Relaxed surfaces of In4GeSb2Te (I-42m)

Miller indices refer to the conventional cell with roughly a = 6.4 Å, c = 12.9 Å. A slab's termination, or an adsorbate's site, needn't be the most stable one. Unless it was free, the lattice is the bulk crystal's, which may come from another functional.

A (110) slab (3 Ge, 12 In, 6 Sb and 3 Te atoms), relaxed in PBEsol with the first 8 atoms held:
24
Lattice="7.8974 0 0 -2.6414 7.4426 0 0 0 25.9187" pbc="T T F"
In 3.919 2.81 11.726
Sb 3.949 0 11.915
Sb -1.321 3.721 11.915
In -1.35 6.531 12.104
Ge 0 0 14.193
In -0.086 2.618 14.193
Te 2.628 3.721 14.193
In 2.76 6.648 14.193
Sb -1.228 3.52 7.08
Sb 1.528 7.423 7.08
In -0.829 6.163 7.858
In 4.173 2.631 8.021
In 0.061 2.952 9.549
In 2.495 6.398 9.549
Te 7.878 0.013 9.657
Ge 2.558 3.771 9.699
In -1.38 6.552 16.304
Sb 3.918 0.033 16.458
Sb 6.536 3.74 16.458
In 3.855 2.855 16.771
In 0.574 2.761 18.23
In 2.846 5.978 18.23
Te -2.581 7.4 18.77
Ge 2.916 3.518 19.206

A (102) slab (5 Ge, 20 In, 10 Sb and 5 Te atoms), relaxed in PBEsol:
40
Lattice="6.4428 0 0 0 18.2345 0 0 0 23.6923" pbc="T T F"
Ge 3.419 11.444 6.817
Sb 3.424 6.837 7.002
Sb 3.317 16.026 6.961
Te 3.16 2.226 7.282
In 2.148 9.301 7.678
In 2.103 13.578 7.721
In 1.926 4.699 7.925
In 1.728 18.043 8.005
In 4.532 11.47 9.252
In 4.755 16.03 9.401
Te 6.33 9.12 9.528
Sb 6.319 13.677 9.458
In 4.527 6.826 9.624
In 4.795 2.145 9.663
Sb 6.247 4.564 9.692
Ge 6.216 18.191 9.685
Sb 3.13 11.422 11.747
In 1.321 0.075 11.818
In 1.643 4.661 11.848
Ge 3.118 6.841 11.846
In 1.643 9.02 11.845
Te 3.079 15.958 11.846
Sb 3.13 2.259 11.945
In 1.321 13.606 11.874
Sb 6.247 9.118 14.001
In 4.795 11.537 14.029
Ge 6.216 13.725 14.007
In 4.527 6.855 14.068
Sb 6.319 0.005 14.235
Te 6.33 4.562 14.164
In 4.755 15.886 14.292
In 4.532 2.212 14.44
In 1.728 13.874 15.688
In 1.926 8.983 15.767
In 2.103 0.103 15.971
In 2.148 4.381 16.014
Te 3.16 11.456 16.41
Sb 3.424 6.845 16.69
Sb 3.317 15.89 16.731
Ge 3.419 2.237 16.875

A (101) slab (6 Ge, 24 In, 12 Sb and 6 Te atoms), relaxed in PBEsol with the first 26 atoms held:
48
Lattice="7.8974 0 0 -2.6414 11.7649 0 0 0 31.6322" pbc="T T F"
Sb 1.321 2.938 11.493
Sb 3.949 8.821 11.493
In 0.086 5.401 12.079
In 2.714 11.283 12.079
Te 5.269 4.702 12.934
Te 0 10.585 12.934
In 1.35 1.307 13.789
In 3.978 7.19 13.789
Sb 6.59 0.584 14.375
Sb 1.321 6.467 14.375
In 5.137 2.851 15.201
In -0.132 8.733 15.201
Ge 2.641 2.348 15.816
Ge 5.269 8.231 15.816
In 1.35 4.543 16.431
In 3.978 10.425 16.431
Sb 6.59 4.112 17.257
Sb 1.321 9.995 17.257
In 2.728 0.692 17.843
In 5.356 6.575 17.843
Te 2.641 5.876 18.698
Te -2.628 11.759 18.698
In 6.62 2.482 19.553
In 1.35 8.364 19.553
Sb 3.962 1.758 20.139
Sb -1.307 7.641 20.139
Te 2.941 9.525 7.265
Sb -1.436 10.924 8.227
Sb 3.722 5.123 8.281
In 1.323 11.347 8.57
In 6.129 6.187 8.922
In 2.669 7.605 9.244
In -0.02 1.152 9.74
Ge 5.281 1.263 10.07
Ge 0.192 7.249 10.187
In 3.97 3.48 10.617
In -1.326 9.397 10.617
In 2.59 4.113 21.041
In 5.256 9.953 20.995
Ge -0.026 3.812 21.485
Ge 2.749 9.404 21.564
In 0.995 11.307 21.865
In 6.405 5.894 22.382
In 0.51 1.59 22.663
In 2.316 7.339 23.103
Sb 3.889 5.057 23.365
Sb -1.299 10.805 23.395
Te -0.163 7.456 24.297

A (211) slab (4 Ge, 16 In, 8 Sb and 4 Te atoms), relaxed in PBEsol with the first 12 atoms held:
32
Lattice="7.8974 0 0 0.0133 12.0577 0 0 0 25.0543" pbc="T T F"
Sb 1.321 2.585 10.685
In 6.56 3.357 11.205
Te 0.013 10.336 11.388
In 5.197 11.358 11.805
Sb 6.59 6.03 12.091
In 3.932 6.946 12.26
Ge 5.269 1.724 12.794
In 2.774 2.46 13.094
Sb 3.962 9.476 13.497
In 1.304 10.248 14.017
Te 2.641 5.17 14.2
In 7.825 6.191 14.617
Ge 7.715 11.223 7.067
Sb 6.964 8.633 7.596
In 5.699 0.518 8.14
Te 5.479 3.395 8.497
In 4.453 8.578 8.793
In 0.967 0.075 9.317
Sb 3.661 11.187 9.423
In 3.048 4.44 9.492
Ge 2.657 6.993 9.919
In 0.031 7.698 10.117
Sb 1.359 0.883 15.004
In 6.607 1.893 15.062
Ge 7.635 8.707 15.478
In 5.114 9.436 16.092
Sb 7.03 4.279 16.543
In 4.341 5.027 16.577
In 3.357 2.132 16.686
In 1.673 8.144 17.045
Te 5.392 0.096 17.082
Sb 4.111 7.515 18.055
